Relaxed structures from a DFT study of interstitial H in amorphous In-Ga oxide (In:Ga = 2:1)

They can include metastable forms and reference structures, such as a clean host or a free molecule. Learned potentials proposed many of the starting structures, and made any amorphous part.

A periodic cell (Ga24HIn48O108, charge +1), relaxed in HSE06:
181
Lattice="13.2072 0 0 0 13.2072 0 0 0 13.2072" pbc="T T T"
Ga 12.611 7.646 0.028
O 12.926 0.885 0.228
Ga 1.479 0.25 0.307
O 12.926 3.854 0.317
O 4.824 7.724 0.257
O 0.702 8.96 0.326
O 4.625 11.841 0.343
In 5.441 5.714 0.393
H 5.385 11.194 0.441
O 9.756 11.387 0.366
In 1.661 5.107 0.508
O 3.835 4.244 0.676
Ga 11.367 4.752 0.785
O 6.401 10.02 0.909
In 11.23 12.818 0.927
O 9.973 1.231 1.112
In 7.883 11.512 1.187
In 7.113 2.849 1.432
O 12.041 6.402 1.391
O 2.278 6.89 1.441
O 1.71 11.916 1.423
Ga 3.398 11.214 1.548
O 5.303 1.761 1.724
O 6.808 4.863 1.677
In 0.073 10.502 1.667
O 8.708 7.481 1.794
O 1.843 1.348 1.92
O 3.497 9.429 1.873
In 13.109 2.534 2.035
In 3.405 2.92 2.258
O 1.45 4.026 2.345
In 5.511 8.839 2.29
O 11.193 3.827 2.399
O 11.971 11.752 2.551
O 7.202 12.793 2.687
Ga 9.315 8.846 2.894
O 8.785 10.53 2.86
O 11.979 1.263 3.142
In 10.025 1.965 3.106
In 7.714 6.154 3.081
Ga 11.563 6.731 3.09
O 5.712 6.968 3.06
O 3.889 12.156 3.111
O 8.105 2.713 3.203
In 2.349 8.194 3.195
O 0.623 9.272 3.198
Ga 2.362 0.133 3.259
O 11.087 8.499 3.258
In 5.588 0.592 3.488
O 3.574 1.419 3.928
O 3.68 4.135 3.97
O 6.129 9.86 4.025
O 10.097 5.929 4.074
In 1.458 5.094 4.174
O 12.804 6.133 4.278
In 8.168 11.889 4.322
O 8.434 8.048 4.429
O 1.076 12.836 4.438
In 12.057 12.786 4.392
O 9.737 0.07 4.47
In 4.807 5.827 4.544
O 2.851 6.672 4.493
In 12.498 9.238 4.746
O 3.269 9.509 4.689
O 0.084 3.454 4.771
In 11.418 4.369 4.882
O 7.005 5.261 4.882
In 4.666 11.078 4.942
O 5.963 2.1 5.007
O 9.957 2.905 5.213
O 6.301 12.647 5.229
In 7.795 3.2 5.252
Ga 9.817 7.234 5.401
Ga 7.079 9.061 5.403
O 11.628 10.95 5.379
In 4.006 2.795 5.587
O 0.815 8.319 5.914
O 8.285 10.422 5.951
O 11.239 8.135 6.078
In 1.843 0.189 6.239
Ga 2.486 8.997 6.219
O 3.701 12.561 6.16
O 11.984 0.537 6.296
O 6.35 7.636 6.323
In 9.919 0.848 6.427
O 2.167 2.219 6.444
O 4.478 4.843 6.448
O 1.347 5.129 6.45
Ga 6.201 0.848 6.546
Ga 0.743 3.352 6.478
Ga 7.246 5.974 6.74
O 7.944 1.504 6.832
O 5.518 10.301 6.809
O 11.698 5.245 6.919
O 8.998 6.521 6.857
In 12.943 6.937 6.99
In 10.512 10.442 7.025
O 7.512 4.074 7.205
O 4.938 2.079 7.421
In 2.914 5.974 7.449
O 3.575 7.975 7.426
O 2.172 10.423 7.363
O 9.453 12.175 7.683
In 7.435 11.321 7.773
O 12.877 2.927 7.884
In 4.082 11.505 7.902
O 0.96 12.955 8.021
O 5.995 12.846 8.052
In 5.465 4.116 8.249
In 5.583 8.481 8.219
O 12.379 10.228 8.151
In 12.432 0.956 8.306
Ga 0.707 11.168 8.331
O 10.273 1.621 8.421
Ga 11.848 4.313 8.527
O 6.452 6.065 8.464
O 1.357 7.107 8.542
O 10.03 9.03 8.505
In 9.962 6.814 8.623
In 8.499 2.788 8.664
O 7.293 9.494 8.726
O 11.949 7.269 8.926
O 3.82 5.239 9.127
In 2.457 8.817 9.247
O 10.15 4.586 9.251
O 4.219 9.937 9.315
In 5.03 1.115 9.376
O 6.45 2.732 9.527
O 3.419 12.727 9.543
Ga 11.736 9.167 9.552
O 11.902 12.771 9.719
In 9.817 13.11 9.822
O 1.463 10.52 9.862
O 12.864 4.792 9.988
O 8.251 11.758 10.099
In 8.739 9.514 10.168
O 3.6 2.368 10.309
In 0.389 6.714 10.374
O 8.966 7.176 10.384
O 5.49 7.64 10.361
O 0.248 1.655 10.522
In 7.105 6.205 10.472
Ga 4.088 6.399 10.533
O 8.586 1.603 10.6
In 2.212 0.86 10.65
O 10.665 10.202 10.739
O 8.047 4.363 10.787
O 12.965 8.678 10.907
O 2.648 7.466 11.002
In 4.076 11.238 11.03
O 5.473 13.118 11.033
Ga 9.866 4.453 11.159
Ga 7.195 2.747 11.336
Ga 12.509 0.237 11.417
O 5.991 10.536 11.383
Ga 6.997 12.095 11.365
In 13.19 3.448 11.512
O 4.862 5.135 11.61
O 0.985 12.593 11.723
O 10.909 3.071 11.752
In 0.725 10.41 11.781
O 10.694 0.253 11.882
Ga 3.865 3.493 11.857
O 2.024 3.952 11.983
O 8.414 9.2 12.202
O 5.585 2.619 12.3
In 6.324 8.75 12.331
O 2.804 10.198 12.294
O 0.344 6.313 12.403
Ga 9.755 1.754 12.511
O 7.139 6.708 12.54
Ga 10.666 10.196 12.564
O 3.032 0.844 12.662
O 10.217 5.483 12.69
O 8.21 2.721 12.942
In 9.155 7.322 12.891
In 5.178 0.671 13.034
O 12.32 11.085 13.001
O 7.183 12.906 12.989
In 2.786 8.27 13.144
O 10.96 8.446 13.131

A periodic cell (Ga24HIn48O108, charge +1), relaxed in r2SCAN:
181
Lattice="13.2072 0 0 0 13.2072 0 0 0 13.2072" pbc="T T T"
Ga 12.602 7.65 0.037
O 12.904 0.85 0.087
O 4.563 11.869 0.174
Ga 1.484 0.344 0.288
O 4.869 7.758 0.302
O 0.71 8.946 0.346
O 12.932 3.813 0.406
In 5.441 5.697 0.423
O 9.833 11.412 0.391
In 1.656 5.103 0.508
H 5.689 10.8 0.551
O 3.813 4.243 0.673
Ga 11.371 4.731 0.822
O 6.383 10.144 0.9
In 11.299 12.877 0.986
O 9.887 1.179 1.095
In 7.979 11.653 1.192
In 7.121 2.82 1.425
O 12.033 6.397 1.415
Ga 3.447 11.274 1.448
O 1.736 12.007 1.45
O 2.334 6.876 1.48
O 5.29 1.767 1.738
O 6.816 4.84 1.696
In 0.129 10.522 1.662
O 8.657 7.516 1.781
O 1.772 1.415 1.938
O 3.493 9.483 1.852
In 13.137 2.677 2.311
In 3.416 2.936 2.281
In 5.485 8.828 2.274
O 1.488 4.12 2.4
O 11.176 3.843 2.478
O 11.97 11.691 2.577
O 7.265 12.882 2.704
O 8.76 10.552 2.845
Ga 9.284 8.863 2.892
O 11.95 1.17 3.012
O 5.712 6.951 3.035
In 9.996 1.927 3.102
In 7.733 6.136 3.09
Ga 11.543 6.75 3.107
O 3.935 12.175 3.064
Ga 2.345 0.112 3.197
O 8.108 2.737 3.216
In 2.379 8.217 3.201
O 0.622 9.248 3.188
O 11.056 8.515 3.271
In 5.575 0.587 3.488
O 3.539 1.414 3.921
O 3.705 4.17 3.99
O 6.129 9.869 3.984
O 10.051 5.958 4.08
In 1.485 5.172 4.211
O 12.771 6.15 4.32
In 8.174 11.885 4.348
O 8.387 8.068 4.426
O 1.079 12.799 4.404
In 12.065 12.773 4.4
O 9.764 0.062 4.481
In 4.844 5.871 4.603
O 2.88 6.733 4.579
O 0.04 3.416 4.678
In 12.496 9.254 4.734
O 3.262 9.526 4.691
In 11.371 4.395 4.897
O 7.013 5.236 4.895
In 4.659 11.089 4.917
O 5.96 2.08 5.017
O 9.964 2.878 5.242
O 6.309 12.625 5.227
In 7.794 3.18 5.277
Ga 9.77 7.278 5.408
Ga 7.005 9.07 5.427
O 11.64 10.962 5.407
In 4 2.789 5.589
O 0.805 8.312 5.91
O 8.291 10.388 5.962
O 11.198 8.179 6.094
In 1.842 0.145 6.218
Ga 2.482 8.985 6.221
O 3.732 12.563 6.166
O 12.047 0.568 6.294
O 6.267 7.57 6.253
O 2.145 2.191 6.417
Ga 0.706 3.296 6.403
O 1.321 5.079 6.413
In 9.956 0.838 6.455
O 4.472 4.824 6.478
Ga 6.205 0.823 6.551
Ga 7.23 5.954 6.743
O 5.551 10.238 6.769
O 7.956 1.483 6.852
O 11.664 5.258 6.934
O 8.967 6.546 6.866
In 12.909 6.96 7.007
In 10.506 10.367 7.023
O 7.503 4.071 7.24
O 2.171 10.43 7.346
O 4.934 2.053 7.421
In 2.884 5.949 7.442
O 3.561 7.962 7.439
O 9.491 12.145 7.684
O 12.86 2.929 7.838
In 7.456 11.286 7.803
In 4.09 11.471 7.912
O 6.002 12.805 8.047
O 0.999 12.941 8.036
O 12.389 10.148 8.139
In 5.575 8.42 8.224
In 5.446 4.091 8.276
Ga 0.682 11.155 8.328
In 12.479 0.953 8.354
O 10.306 1.581 8.467
Ga 11.861 4.304 8.538
O 6.427 6.102 8.467
O 1.343 7.073 8.541
In 9.945 6.774 8.648
O 10.027 8.989 8.552
In 8.522 2.778 8.706
O 7.306 9.416 8.711
O 11.942 7.23 8.959
O 3.798 5.221 9.133
O 10.149 4.552 9.257
In 2.47 8.795 9.267
O 4.242 9.919 9.339
In 5.037 1.089 9.368
O 6.455 2.709 9.538
Ga 11.738 9.137 9.581
O 3.444 12.706 9.558
O 11.981 12.661 9.712
O 1.444 10.487 9.844
In 9.871 13.032 9.817
O 12.847 4.741 10.033
O 8.25 11.72 10.068
In 8.73 9.491 10.199
O 3.612 2.389 10.268
In 0.397 6.662 10.399
O 8.964 7.138 10.436
O 5.463 7.61 10.404
O 0.219 1.622 10.467
In 7.088 6.147 10.486
In 2.214 0.874 10.606
O 8.573 1.55 10.641
Ga 4.058 6.346 10.559
O 8.062 4.316 10.756
O 10.668 10.208 10.756
O 12.952 8.638 10.95
O 2.619 7.415 11.022
O 5.516 13.136 11.032
In 4.119 11.265 11.111
Ga 9.873 4.428 11.185
Ga 12.541 0.161 11.428
Ga 7.182 2.713 11.354
O 6.054 10.524 11.355
Ga 7.03 12.111 11.364
In 13.148 3.369 11.577
O 4.866 5.096 11.624
O 1.097 12.578 11.711
O 10.687 0.213 11.827
O 10.909 3.035 11.771
In 0.749 10.395 11.771
Ga 3.832 3.433 11.89
O 1.996 3.959 11.96
In 6.308 8.694 12.24
O 8.383 9.192 12.241
O 5.585 2.606 12.332
O 2.808 10.125 12.26
O 0.33 6.293 12.444
Ga 9.713 1.689 12.468
O 7.136 6.662 12.55
Ga 10.723 10.221 12.582
O 2.998 1.072 12.662
O 10.228 5.462 12.717
O 8.235 2.768 12.936
In 9.159 7.312 12.89
O 12.373 11.115 12.984
O 7.248 12.964 12.965
In 5.148 0.652 13.051
In 2.787 8.249 13.163
O 10.957 8.463 13.161

A periodic cell (Ga24HIn48O108, charge +1), relaxed in HSE06:
181
Lattice="13.2072 0 0 0 13.2072 0 0 0 13.2072" pbc="T T T"
Ga 12.608 7.651 0.034
O 12.9 0.832 0.125
O 4.559 11.861 0.188
Ga 1.475 0.314 0.3
O 4.874 7.753 0.294
O 12.945 3.823 0.379
In 5.443 5.696 0.399
O 0.706 8.951 0.35
O 9.817 11.387 0.397
In 1.671 5.107 0.513
H 5.689 10.775 0.559
O 3.827 4.242 0.688
Ga 11.381 4.736 0.795
O 6.376 10.125 0.908
In 11.282 12.844 0.965
O 9.931 1.185 1.126
In 7.964 11.631 1.198
In 7.114 2.833 1.434
O 12.031 6.398 1.403
O 2.328 6.891 1.451
Ga 3.451 11.277 1.469
O 1.734 11.984 1.451
O 5.302 1.759 1.73
O 6.809 4.851 1.684
In 0.126 10.52 1.669
O 8.665 7.502 1.792
O 1.781 1.402 1.94
O 3.497 9.479 1.856
In 13.13 2.66 2.255
In 3.412 2.924 2.272
In 5.473 8.825 2.281
O 11.19 3.838 2.438
O 1.479 4.103 2.392
O 11.99 11.723 2.568
O 7.241 12.85 2.705
Ga 9.294 8.853 2.898
O 8.738 10.532 2.851
O 11.967 1.216 3.085
In 10.017 1.948 3.114
In 7.713 6.144 3.087
Ga 11.546 6.731 3.098
O 5.713 6.964 3.06
O 3.921 12.17 3.083
Ga 2.345 0.117 3.215
O 8.115 2.733 3.206
In 2.365 8.22 3.191
O 0.619 9.259 3.199
O 11.061 8.497 3.274
In 5.571 0.582 3.485
O 3.552 1.411 3.914
O 3.705 4.138 3.98
O 6.104 9.843 4.002
O 10.073 5.941 4.086
In 1.463 5.153 4.207
O 12.779 6.141 4.3
In 8.166 11.89 4.34
O 8.414 8.058 4.434
O 1.08 12.82 4.425
In 12.064 12.774 4.402
O 9.748 0.06 4.479
O 2.87 6.704 4.509
In 4.818 5.829 4.561
O 0.051 3.443 4.72
In 12.493 9.235 4.742
O 3.256 9.515 4.695
In 11.388 4.392 4.915
O 7.005 5.253 4.891
In 4.654 11.077 4.937
O 5.96 2.082 5.007
O 9.96 2.895 5.224
O 6.291 12.629 5.219
In 7.792 3.184 5.259
Ga 9.794 7.255 5.409
Ga 7.042 9.063 5.409
O 11.635 10.945 5.395
In 4.002 2.783 5.583
O 0.807 8.312 5.922
O 8.266 10.414 5.951
O 11.219 8.154 6.091
In 1.852 0.158 6.228
Ga 2.484 8.985 6.228
O 3.715 12.546 6.179
O 12.002 0.543 6.297
O 6.335 7.616 6.32
In 9.932 0.832 6.441
O 2.152 2.195 6.41
Ga 0.725 3.318 6.434
O 1.355 5.089 6.423
Ga 6.197 0.826 6.543
O 4.473 4.832 6.457
Ga 7.246 5.96 6.746
O 7.946 1.481 6.83
O 5.517 10.271 6.799
O 11.71 5.251 6.94
O 8.995 6.518 6.867
In 12.922 6.965 7.021
In 10.52 10.411 7.038
O 7.516 4.058 7.212
O 4.932 2.057 7.415
O 3.566 7.96 7.44
O 2.179 10.419 7.36
In 2.9 5.955 7.454
O 9.467 12.152 7.681
In 7.448 11.304 7.792
O 12.87 2.921 7.857
In 4.085 11.482 7.929
O 6.001 12.822 8.047
O 0.967 12.933 8.013
In 5.456 4.092 8.248
In 5.578 8.472 8.218
O 12.377 10.188 8.156
In 12.452 0.947 8.325
Ga 0.7 11.146 8.32
O 10.283 1.6 8.432
Ga 11.87 4.306 8.546
O 6.446 6.049 8.467
O 10.03 9.011 8.533
In 9.957 6.794 8.642
O 1.352 7.084 8.553
In 8.495 2.761 8.675
O 7.295 9.469 8.732
O 11.945 7.25 8.953
O 3.814 5.214 9.123
O 10.169 4.578 9.269
In 2.479 8.798 9.278
O 4.231 9.927 9.349
In 5.033 1.096 9.374
O 6.441 2.722 9.527
Ga 11.739 9.147 9.579
O 3.437 12.702 9.575
O 11.928 12.736 9.725
O 1.423 10.467 9.844
In 9.837 13.091 9.832
O 12.874 4.758 10.023
O 8.264 11.737 10.093
In 8.739 9.503 10.189
O 3.601 2.366 10.281
In 0.398 6.683 10.398
O 8.956 7.156 10.399
O 5.485 7.601 10.375
O 0.239 1.639 10.505
In 7.111 6.151 10.465
Ga 4.077 6.348 10.54
In 2.213 0.86 10.636
O 8.572 1.582 10.588
O 8.059 4.322 10.78
O 10.665 10.185 10.764
O 2.647 7.42 11.013
O 12.948 8.641 10.952
O 5.514 13.127 11.027
In 4.118 11.26 11.122
Ga 9.873 4.429 11.175
Ga 7.187 2.711 11.341
Ga 12.526 0.202 11.434
O 6.037 10.512 11.374
Ga 7.02 12.091 11.368
In 13.187 3.404 11.56
O 4.854 5.101 11.626
O 1.053 12.574 11.71
O 10.913 3.057 11.795
In 0.739 10.397 11.774
O 10.675 0.238 11.856
Ga 3.846 3.439 11.875
O 2.019 3.962 11.98
In 6.307 8.678 12.227
O 8.372 9.168 12.22
O 2.794 10.12 12.242
O 5.579 2.588 12.309
O 0.343 6.302 12.435
Ga 9.749 1.722 12.523
O 7.136 6.659 12.53
Ga 10.718 10.202 12.586
O 2.99 1.017 12.669
O 10.219 5.47 12.706
O 8.212 2.708 12.943
In 9.151 7.308 12.896
In 5.15 0.639 13.046
O 12.362 11.089 12.999
O 7.228 12.928 12.973
In 2.791 8.257 13.152
O 10.951 8.444 13.153

A periodic cell (Ga24HIn48O108, charge +1), relaxed in r2SCAN:
181
Lattice="13.2072 0 0 0 13.2072 0 0 0 13.2072" pbc="T T T"
Ga 12.614 7.651 0.049
H 6.144 12.093 0.041
O 12.88 0.843 0.109
O 4.441 12.054 0.076
O 4.834 7.735 0.224
Ga 1.454 0.339 0.29
O 0.722 8.949 0.339
O 9.784 11.408 0.338
O 12.909 3.79 0.361
In 5.419 5.719 0.391
In 1.64 5.114 0.49
O 3.776 4.24 0.631
Ga 11.368 4.719 0.818
O 6.553 9.881 0.956
In 11.28 12.823 0.969
O 9.858 1.118 1.084
In 7.986 11.348 1.289
In 7.089 2.854 1.379
O 12.051 6.371 1.408
Ga 3.517 11.263 1.394
O 1.778 12.009 1.448
O 2.319 6.877 1.483
O 5.27 1.774 1.72
O 6.747 4.848 1.703
In 0.164 10.53 1.66
O 8.774 7.419 1.794
O 3.513 9.484 1.836
O 1.77 1.399 1.936
In 13.125 2.641 2.268
In 3.386 2.934 2.269
In 5.503 8.836 2.295
O 1.461 4.106 2.368
O 11.175 3.813 2.458
O 11.987 11.684 2.572
O 7.26 12.733 2.702
Ga 9.34 8.781 2.912
O 11.936 1.164 3.022
O 5.692 6.957 3.049
O 8.946 10.503 2.952
O 3.977 12.152 3.04
In 9.978 1.891 3.086
In 7.705 6.139 3.071
Ga 11.576 6.706 3.109
Ga 2.36 0.07 3.173
O 8.079 2.681 3.166
In 2.404 8.219 3.197
O 0.666 9.279 3.196
O 11.119 8.472 3.267
In 5.604 0.546 3.445
O 3.543 1.387 3.901
O 3.672 4.158 3.978
O 6.179 9.867 4.027
O 10.095 5.919 4.095
In 1.496 5.153 4.195
O 12.807 6.129 4.321
O 8.408 8.007 4.432
In 8.193 11.849 4.375
O 1.08 12.794 4.394
In 12.056 12.768 4.401
O 9.763 0.05 4.484
In 4.833 5.85 4.588
O 2.882 6.725 4.579
O 0.058 3.39 4.676
In 12.515 9.254 4.72
O 3.294 9.525 4.694
In 11.389 4.353 4.888
O 7.003 5.238 4.865
In 4.696 11.083 4.932
O 5.946 2.058 4.981
O 9.945 2.868 5.223
In 7.774 3.174 5.208
O 6.333 12.618 5.236
Ga 9.8 7.22 5.421
Ga 7.052 9.026 5.433
O 11.666 10.96 5.409
In 3.998 2.771 5.566
O 0.817 8.32 5.902
O 8.314 10.349 5.983
O 11.199 8.181 6.09
In 1.865 0.14 6.196
Ga 2.488 9.005 6.219
O 3.756 12.569 6.171
O 12.006 0.578 6.317
O 6.277 7.57 6.295
O 2.156 2.184 6.429
Ga 0.72 3.294 6.403
O 1.334 5.07 6.411
Ga 6.212 0.82 6.533
In 9.926 0.813 6.471
O 4.475 4.815 6.464
Ga 7.218 5.955 6.743
O 7.953 1.507 6.799
O 5.544 10.261 6.813
O 11.677 5.264 6.902
O 8.968 6.516 6.875
In 12.92 6.967 6.996
In 10.504 10.331 6.998
O 7.465 4.074 7.155
O 2.164 10.447 7.349
O 4.945 2.069 7.409
In 2.894 5.965 7.423
O 3.563 7.983 7.444
O 9.511 12.131 7.649
O 12.836 2.933 7.821
In 7.453 11.27 7.801
In 4.082 11.476 7.928
O 6.022 12.818 8.049
O 1.021 12.967 8.026
O 12.389 10.146 8.122
In 12.482 0.966 8.349
In 5.433 4.077 8.284
In 5.567 8.452 8.252
Ga 0.66 11.183 8.328
Ga 11.866 4.335 8.511
O 6.457 6.019 8.499
O 1.343 7.079 8.524
O 10.179 1.565 8.572
In 8.53 2.915 8.569
O 10.033 8.98 8.563
In 9.942 6.786 8.655
O 7.342 9.379 8.675
O 11.947 7.222 8.947
O 3.8 5.241 9.123
O 10.141 4.542 9.201
In 5.048 1.092 9.336
In 2.449 8.825 9.26
O 4.236 9.935 9.365
O 6.564 2.627 9.493
Ga 11.746 9.143 9.573
O 3.49 12.714 9.595
O 12.033 12.651 9.677
O 1.432 10.523 9.84
In 9.925 12.931 9.808
O 12.813 4.756 10.027
O 8.273 11.681 9.994
O 3.635 2.412 10.243
In 8.719 9.496 10.195
O 0.22 1.624 10.447
In 0.413 6.667 10.39
O 5.499 7.642 10.378
In 7.085 6.118 10.521
Ga 4.079 6.411 10.524
O 8.978 7.07 10.455
In 2.207 0.884 10.558
O 8.09 4.207 10.68
O 10.681 10.243 10.733
O 12.969 8.649 10.927
O 2.613 7.438 10.992
O 5.553 0.079 11.077
O 8.289 1.016 11.079
In 4.207 11.262 11.145
Ga 9.88 4.388 11.159
O 6.176 10.651 11.333
Ga 7.158 12.387 11.266
Ga 12.558 0.159 11.426
Ga 7.192 2.619 11.352
In 13.13 3.372 11.543
O 4.873 5.136 11.579
O 10.848 2.923 11.662
O 1.103 12.591 11.72
O 10.729 0.161 11.804
Ga 3.789 3.528 11.825
In 0.764 10.399 11.774
O 1.967 4.057 11.876
O 8.469 9.172 12.222
O 5.589 2.708 12.327
In 6.347 8.812 12.317
O 2.831 10.139 12.268
O 0.327 6.305 12.434
Ga 9.668 1.597 12.477
O 2.849 1.244 12.619
O 7.146 6.669 12.557
Ga 10.702 10.196 12.563
O 10.249 5.416 12.685
O 8.262 2.823 12.933
In 9.178 7.277 12.87
In 4.901 0.85 12.994
O 12.364 11.095 12.989
O 10.969 8.444 13.147
O 6.971 12.64 13.138
In 2.795 8.251 13.155

A periodic cell (Ga24HIn48O108, charge +1), relaxed in HSE06:
181
Lattice="13.2072 0 0 0 13.2072 0 0 0 13.2072" pbc="T T T"
H 6.054 12.055 0.064
O 12.862 0.843 0.219
O 13.108 3.827 0.203
Ga 12.573 7.566 0.16
O 4.741 7.704 0.187
Ga 1.456 0.297 0.26
In 5.418 5.706 0.403
O 0.622 8.941 0.354
O 9.764 11.388 0.357
Ga 11.36 4.549 0.515
In 1.729 5.122 0.575
O 3.79 4.429 0.904
O 6.485 9.828 0.951
In 11.247 12.761 1.012
O 9.897 1.078 1.24
Ga 3.493 11.222 1.283
In 7.95 11.263 1.279
In 7.101 2.79 1.445
O 12.01 6.219 1.354
O 1.761 11.977 1.422
O 2.184 6.929 1.544
O 6.884 4.811 1.575
O 5.265 1.744 1.669
In 0.168 10.513 1.683
O 8.754 7.392 1.815
O 1.845 1.348 1.884
O 3.5 9.469 1.864
In 13.109 2.534 2.015
O 11.209 3.683 2.171
In 3.379 2.917 2.287
In 5.456 8.777 2.296
O 1.409 4.01 2.394
O 11.992 11.662 2.586
O 7.252 12.689 2.676
Ga 9.364 8.731 2.927
O 8.911 10.44 2.946
In 7.695 6.075 3.045
O 5.678 6.87 2.988
O 3.982 12.112 2.971
O 12.031 1.198 3.131
In 10.093 1.97 3.132
Ga 11.53 6.516 3.052
Ga 2.388 0.028 3.151
O 8.169 2.748 3.177
In 2.369 8.222 3.237
O 0.65 9.298 3.242
O 11.115 8.31 3.278
In 5.581 0.488 3.394
O 3.57 1.34 3.891
O 3.628 4.088 4.028
O 6.129 9.783 4.03
O 10.095 5.787 4.117
In 1.45 5.074 4.212
O 12.772 6.045 4.307
In 8.221 11.867 4.335
O 8.455 7.969 4.448
In 12.116 12.724 4.394
O 1.13 12.761 4.399
O 9.801 0.03 4.483
In 4.785 5.781 4.529
O 2.853 6.658 4.521
In 12.481 9.139 4.729
O 3.268 9.511 4.723
O 5.987 2.037 4.909
O 0.075 3.404 4.852
O 6.974 5.24 4.861
In 4.684 11.049 4.927
In 11.445 4.344 5.073
O 9.997 2.853 5.223
In 7.796 3.167 5.211
O 6.308 12.595 5.197
Ga 9.848 7.153 5.398
Ga 7.115 9.018 5.394
O 11.64 10.879 5.363
In 4.022 2.705 5.554
O 0.813 8.274 5.931
O 8.302 10.397 5.944
O 11.255 8.057 6.104
In 1.828 0.148 6.213
Ga 2.466 8.992 6.239
O 3.685 12.497 6.188
O 12.105 0.447 6.319
In 9.995 0.826 6.409
O 6.376 7.625 6.353
Ga 6.242 0.811 6.475
O 2.192 2.167 6.466
Ga 0.792 3.323 6.533
O 4.459 4.825 6.451
O 1.331 5.117 6.486
Ga 7.256 5.96 6.736
O 7.982 1.473 6.772
O 5.519 10.287 6.823
O 9.017 6.472 6.866
O 11.665 5.225 7.036
In 12.938 6.915 7.048
In 10.548 10.458 7.029
O 7.539 4.056 7.139
O 4.996 2.042 7.338
In 2.914 5.979 7.446
O 3.564 7.971 7.432
O 2.148 10.399 7.417
In 7.463 11.309 7.743
O 9.478 12.184 7.672
In 4.12 11.477 7.94
O 12.932 2.932 7.956
O 6.031 12.83 8.02
O 1.103 13.009 8.146
In 5.452 4.146 8.205
In 5.593 8.49 8.232
O 12.415 10.284 8.188
In 12.476 0.948 8.326
O 10.37 1.645 8.337
Ga 0.743 11.21 8.418
O 6.486 6.018 8.477
O 10.048 9.052 8.493
In 8.52 2.79 8.57
Ga 11.815 4.252 8.613
In 9.933 6.826 8.642
O 1.333 7.089 8.563
O 7.306 9.518 8.729
O 11.916 7.262 8.978
O 3.806 5.268 9.15
In 2.397 8.829 9.225
In 5.096 1.131 9.29
O 10.098 4.475 9.336
O 4.19 9.898 9.333
O 6.423 2.82 9.466
Ga 11.74 9.175 9.54
O 3.657 12.69 9.716
O 11.918 12.792 9.764
In 9.822 13.18 9.806
O 1.592 10.627 9.942
O 3.535 2.355 10.068
O 12.822 4.804 10.055
O 8.307 11.77 10.126
In 8.746 9.513 10.172
O 8.874 7.181 10.343
O 5.514 7.678 10.332
O 8.616 1.691 10.375
In 0.379 6.737 10.418
In 2.173 0.781 10.488
O 0.234 1.678 10.529
In 7.043 6.134 10.536
Ga 4.076 6.49 10.526
O 13.067 8.747 10.794
O 10.685 10.152 10.765
O 7.946 4.318 11.05
O 2.635 7.535 10.991
O 5.974 0.465 11.062
In 3.959 11.095 11.128
Ga 9.765 4.434 11.224
Ga 7.111 2.572 11.259
O 5.945 10.593 11.292
Ga 6.961 12.129 11.266
In 0.336 3.498 11.439
Ga 12.479 0.273 11.479
Ga 3.899 3.583 11.472
O 4.911 5.224 11.552
O 0.988 12.605 11.714
O 2.219 4.235 11.849
In 0.688 10.413 11.803
O 10.633 0.336 11.859
O 5.435 2.796 12.23
O 10.71 3.203 12.249
O 8.405 9.225 12.199
In 6.294 8.779 12.316
O 0.432 6.383 12.445
O 2.797 1.188 12.512
O 10.296 5.639 12.541
O 2.721 10.177 12.477
O 7.11 6.764 12.574
Ga 10.692 10.181 12.586
Ga 9.724 1.699 12.718
In 4.867 0.912 12.902
O 7.95 2.182 12.91
In 9.133 7.344 12.892
O 12.323 11.116 13.019
O 6.941 12.472 13.106
In 2.699 8.208 13.186
O 10.964 8.444 13.181
O 4.393 12.108 13.175
